Relaxed point defects in AlTi7N8 (Fm-3m)

Each is one defect in a periodic cell, named by the atoms that it adds and removes. Nearby atoms may have rearranged, and its site needn't be the most stable one. Unless it was free, the lattice is the bulk crystal's, which may come from another functional.

One interstitial H atom (Al4HN32Ti28, net moment 3.4 μB), relaxed in r2SCAN with the lattice free:
65
Lattice="-0.0063 -0.0063 -8.4418 8.4418 -0.0063 0.0063 8.4418 -8.4544 -8.4418" pbc="T T T"
N 8.455 -8.457 -14.832
Ti 10.548 -8.455 -14.775
N 12.667 -8.457 -14.72
Ti 8.443 -8.453 -12.67
N 10.605 -8.457 -12.682
Al 12.665 -8.459 -12.689
N 14.713 -8.457 -12.66
N 12.666 -6.41 -12.66
Ti 6.337 -6.339 -12.677
N 8.445 -6.277 -12.672
Ti 10.552 -6.347 -12.67
N 6.382 -6.293 -10.609
Ti 8.45 -6.339 -10.564
N 10.563 -6.349 -10.553
Ti 6.337 -4.225 -10.564
N 8.445 -4.23 -10.625
Ti 10.552 -4.232 -10.556
N 8.439 -8.451 -10.498
Ti 14.752 -8.445 -10.531
Ti 12.678 -6.371 -10.531
N 4.224 -4.236 -10.498
H 13.677 -7.446 -9.456
N 10.499 -8.45 -8.452
Ti 12.69 -8.433 -8.469
N 8.439 -6.404 -8.451
Ti 14.752 -6.371 -8.457
N 6.271 -4.236 -8.451
N 4.225 -2.176 -8.452
Al 8.468 -8.452 -8.45
Ti 10.557 -6.329 -8.44
N 12.604 -6.183 -8.383
Al 4.223 -4.207 -8.45
Ti 8.443 -4.232 -8.449
N 10.605 -4.22 -8.445
Ti 6.346 -2.119 -8.44
N 8.455 -2.07 -8.445
Ti 10.548 -2.127 -8.447
N 6.493 -0.071 -8.383
N 4.224 -4.214 -6.39
N 6.333 -6.342 -6.348
Ti 8.449 -6.34 -6.338
N 10.555 -6.338 -6.334
Ti 12.661 -6.329 -6.336
Ti 6.335 -4.226 -6.338
N 8.444 -4.231 -6.272
Ti 10.555 -4.223 -6.334
N 2.116 -2.111 -6.343
Ti 4.227 -2.12 -6.334
N 6.337 -2.121 -6.334
Ti 8.452 -2.12 -6.334
Ti 6.346 -0.014 -6.336
Ti 4.229 -4.226 -4.229
N 6.405 -4.223 -4.231
Al 8.449 -4.227 -4.227
N 10.493 -4.231 -4.223
N 8.444 -2.182 -4.223
Ti 2.113 -2.114 -4.237
N 4.224 -2.064 -4.241
Ti 6.335 -2.117 -4.228
N 4.163 -0.064 -2.278
N 2.113 -2.114 -2.122
Ti 4.219 -2.112 -2.132
N 6.333 -2.106 -2.112
Ti 8.449 -2.117 -2.114
Ti 2.115 -0.008 -2.132
